Relaxed crystal structures

Ba2CuN2 (I4/mmm), relaxed in PBE:
{"group": "I4/mmm", "cell": {"a": 4.09, "c": 13.025}, "sites": [["Ba", "4e", 0, 0, 0.3496], ["Cu", "2a", 0, 0, 0], ["N", "4e", 0, 0, 0.1388]]}

BaC (C2/m), relaxed in r2SCAN+rVV10:
{"group": "C2/m", "cell": {"a": 8.087, "b": 4.238, "c": 9.148, "beta": 120.09}, "sites": [["Ba", "4i", 0.491, 0, 0.2174], ["C", "4i", 0.0914, 0, 0.0438]]}

BaZnP (P63/mmc), relaxed in PBE:
{"group": "P6_3/mmc", "cell": {"a": 4.153, "c": 9.971}, "sites": [["Ba", "2a", 0, 0, 0], ["Zn", "2c", "1/3", "2/3", 0.25], ["P", "2d", "1/3", "2/3", 0.75]]}

Ba2GaAlGe2 (P-6m2), relaxed in r2SCAN+rVV10:
{"group": "P-6m2", "cell": {"a": 4.32, "c": 10.265}, "sites": [["Ba", "2g", 0, 0, 0.2526], ["Al", "1c", "1/3", "2/3", 0], ["Ge", "1e", "2/3", "1/3", 0], ["Ge", "1d", "1/3", "2/3", 0.5], ["Ga", "1f", "2/3", "1/3", 0.5]]}
